Relaxed structures from a DFT study of a regular Zn-O bond near the interface of amorphous Al2O3 on amorphous InGaZn4O7

They can include metastable forms and reference structures, such as a clean host or a free molecule. Learned potentials proposed many of the starting structures, and made any amorphous part.

A reaction's end (Al52FGa11HIn11O155Zn44), relaxed in HSE06:
275
Lattice="11 0 0 0 11 0 0 0 25.5228" pbc="T T T"
O 2.193 0.282 0.048
Al 3.634 1.306 0.086
Zn 3.624 4.304 0.136
Zn 0.575 1.309 0.216
O 5.557 3.814 0.204
Zn 2.376 6.862 0.226
O 8.64 7.798 0.197
Al 10.718 4.593 0.347
Zn 5.13 8.637 0.347
Ga 6.669 0.5 0.499
Zn 10.595 7.92 0.473
O 7.045 9.735 0.559
In 7.643 5.852 0.67
O 3.231 8.787 0.742
Zn 8.656 2.274 1.437
O 3.039 5.602 1.447
O 6.044 7.218 1.409
O 3.995 1.841 1.728
O 10.466 1.546 1.852
O 6.907 1.343 2.112
O 7.825 3.966 2.062
O 10.901 4.496 2.126
O 0.861 7.621 2.112
In 7.777 8.465 2.111
In 5.779 3.186 2.294
Zn 4.51 6.53 2.386
Zn 1.387 5.744 2.557
O 8.646 6.578 2.551
Zn 2.397 8.878 2.578
Zn 10.76 10.891 2.819
O 9.562 9.365 2.95
Ga 3.083 0.948 3.078
O 1.719 10.659 3.058
Zn 0.364 2.807 3.16
O 4.908 4.874 3.312
In 8.959 4.825 3.645
Zn 10.514 7.712 3.574
O 3.821 7.915 3.62
O 6.98 9.583 3.637
O 2.203 2.443 3.807
O 4.435 0.006 3.865
Zn 6.339 0.636 3.867
O 5.6 2.537 4.367
O 1.98 5.476 4.435
Zn 5.312 8.942 4.452
In 3.451 3.874 4.629
Ga 8.666 10.011 4.59
O 10.229 3.394 4.69
O 10.306 0.154 4.793
Zn 5.778 5.715 4.848
O 0.94 8.368 4.896
O 9.979 6.299 5.014
Zn 2.633 7.324 5.082
Zn 1.043 10.307 5.204
O 7.604 5.02 5.292
O 7.704 0.417 5.367
O 6.362 7.367 5.571
Zn 4.293 0.461 5.747
In 0.407 4.841 5.724
O 8.952 8.617 5.749
Zn 9.441 1.548 5.929
Ga 8.139 6.868 5.91
O 4.652 4.636 6.084
O 2.435 0.213 6.21
In 6.475 3.221 6.187
O 5.13 9.741 6.215
O 1.823 3.589 6.649
In 10.747 7.938 6.621
O 3.263 7.747 6.854
Zn 6.674 10.8 6.936
O 5.411 1.455 7.021
Zn 1.538 1.663 7.006
O 8.204 2.444 7.155
Zn 5.349 8.137 7.25
O 0.583 6.155 7.419
O 0.749 9.47 7.505
Zn 2.78 9.597 7.466
O 10.722 1.485 7.578
O 8.769 6.949 7.724
Zn 4.697 5.111 7.974
O 6.275 4.051 8.179
Zn 2.352 6.787 8.231
Zn 9.715 2.866 8.534
Ga 1.985 3.833 8.502
O 6.797 9.65 8.483
Zn 4.28 1.198 8.573
O 5.589 6.76 8.553
Zn 0.034 10.852 8.629
O 2.586 2.118 8.845
Zn 7.013 2.379 8.812
Zn 7.3 5.651 8.851
Zn 10.258 5.748 8.936
O 3.863 10.315 8.942
O 3.119 5.119 9.101
In 8.379 8.534 9.178
O 8.813 4.5 9.286
O 0.411 3.983 9.405
O 9.513 10.19 9.726
O 5.698 1.432 9.941
O 2.358 7.723 9.865
O 8.58 2.092 10.11
Zn 5.714 10.261 10.123
O 10.424 7.19 10.22
O 1.196 10.98 10.213
O 7.53 7.104 10.408
Zn 5.523 7.302 10.416
In 2.853 9.592 10.673
Ga 8.588 0.422 10.87
In 2.225 1.672 10.919
Ga 1.056 7.262 11.041
Ga 8.447 3.77 11.062
Zn 3.473 5.081 11.229
O 6.637 4.011 11.271
Zn 0.425 4.352 11.343
O 4.755 8.848 11.29
Ga 5.481 2.52 11.407
O 3.728 3.158 11.422
Zn 10.823 10.063 11.39
O 7.168 10.477 11.394
Zn 8.968 6.983 11.736
O 9.657 4.995 11.778
O 3.375 0.235 11.92
O 4.904 6.161 11.938
O 1.676 5.739 12.002
O 1.16 8.809 12.027
O 9.856 0.54 12.193
O 0.841 2.62 12.192
O 9.285 8.747 12.568
Zn 6.45 5.349 12.748
O 8.604 2.904 12.941
Zn 4.581 7.802 13.026
Zn 7.593 9.597 13.034
O 5.833 1.935 13.122
Ga 10.257 2.097 13.116
Al 3.187 0.21 13.637
O 8.011 6.273 13.564
Zn 10.877 8.516 13.569
F 1.402 0.119 13.776
Zn 9.621 5.164 13.756
Zn 1.76 2.919 14.027
Zn 4.491 3.163 14.014
Al 1.846 5.962 13.951
O 2.879 7.402 13.957
Ga 7.225 2.609 14.118
O 0.081 6.646 14.062
O 6.224 8.296 14.146
O 2.948 4.534 14.157
O 3.257 1.739 14.333
O 10.875 3.811 14.316
O 6.305 4.244 14.397
O 3.896 9.835 14.542
O 7.104 10.588 14.659
O 10.435 1.305 14.771
Al 7.545 7.308 14.937
O 0.929 9.17 15.065
Al 2.637 8.641 15.155
Al 5.627 9.769 15.277
Al 0.314 10.834 15.397
H 10.308 1.909 15.533
O 9.087 7.829 15.742
O 7.812 1.913 15.765
Al 8.092 0.178 15.943
O 1.38 5.69 15.853
Al 10.866 6.817 15.889
Al 0.216 4.164 16.049
O 1.808 3.212 16.099
O 4.675 3.301 16.132
Al 3.122 4.445 16.081
Al 5.909 4.812 16.082
O 4.374 5.793 16.095
O 9.647 10.376 16.053
O 6.935 6.359 16.296
O 9.874 5.41 16.366
O 5.198 0.158 16.554
O 6.234 8.888 16.734
O 1.085 0.44 16.75
O 2.939 8.145 16.782
Al 4.682 1.787 17.05
Al 9.679 8.921 17.003
O 10.575 2.898 17.101
O 7.313 4.081 17.065
Al 1.416 1.999 17.332
O 0.144 7.974 17.265
Al 7.627 2.386 17.53
Al 8.453 5.364 17.451
Al 3.568 6.521 17.561
O 7.586 0.141 17.693
O 3.174 1.601 17.906
O 3.062 4.755 17.878
Al 6.445 7.493 17.873
Al 5.98 10.264 17.975
O 5.979 2.3 18.249
Al 1.667 8.478 18.167
O 5.08 6.568 18.558
O 7.804 6.589 18.6
O 9.273 9.456 18.64
O 8.879 1.948 18.766
O 2.453 7.08 18.822
O 2.18 10.051 18.793
O 1.165 2.787 18.931
Al 10.302 3.095 18.933
O 9.265 4.578 18.953
O 6.04 8.858 19.13
Al 8.881 0.196 19.171
Al 3.231 0.384 19.178
O 4.984 0.11 19.315
Al 2.475 3.943 19.288
Al 5.662 3.127 19.759
O 0.632 8.571 19.879
Al 9.917 8.523 19.984
O 3.892 3.145 20.105
O 6.533 4.649 20.071
O 1.366 5.106 20.125
Al 8.327 5.569 20.105
O 10.583 0.307 20.19
Al 5.353 5.946 20.196
Al 1.096 10.225 20.337
O 9.433 6.956 20.443
Al 2.359 6.665 20.472
O 7.715 10.977 20.517
Al 5.085 8.652 20.612
O 2.373 0.474 20.748
Al 6.022 0.388 20.81
O 10.563 3.026 20.864
O 3.799 5.603 20.866
O 3.375 8.276 21.027
O 5.806 2.085 21.162
O 5.955 7.213 21.273
Al 0.703 4.226 21.453
Al 10.73 1.439 21.631
O 9.401 9.177 21.559
O 5.309 10.023 21.665
Al 4.126 2.675 21.89
O 8.457 5.51 21.987
O 2.321 3.662 22.167
O 1.894 6.573 22.183
Al 9.049 7.29 22.151
Al 8.387 10.539 22.174
O 0.886 10.092 22.274
Al 2.315 0.311 22.538
O 9.232 1.159 22.496
Al 3.401 5.311 22.661
O 3.913 1.139 22.77
Al 3.023 8.062 22.78
O 1.032 1.612 22.936
O 4.763 4.044 22.91
O 6.851 0.342 23.018
O 10.877 4.747 22.96
O 7.709 7.841 23.108
Al 6.027 7.218 23.156
O 10.479 7.502 23.198
Al 9.013 4.567 23.33
O 4.257 6.846 23.287
O 7.608 3.378 23.419
Al 10.627 9.312 23.353
Al 5.079 10.599 23.381
O 3.233 9.848 23.473
Al 7.926 1.657 23.565
Al 0.819 6.348 23.639
Al 1.66 3.24 23.845
O 8.987 9.965 23.831
Al 6.1 4.178 24.06
O 5.799 8.895 24.067
O 2.335 5.084 24.171
O 1.928 7.872 24.196
O 6.561 5.847 24.27
Al 7.767 8.903 24.558
O 3.011 2.693 24.832
O 0.314 9.552 25.048
Al 2.133 9.556 25.009
O 5.062 0.401 25.09
O 0.402 3.146 25.141
O 9.125 4.765 25.105
O 8.055 1.466 25.284
O 0.375 6.157 25.409
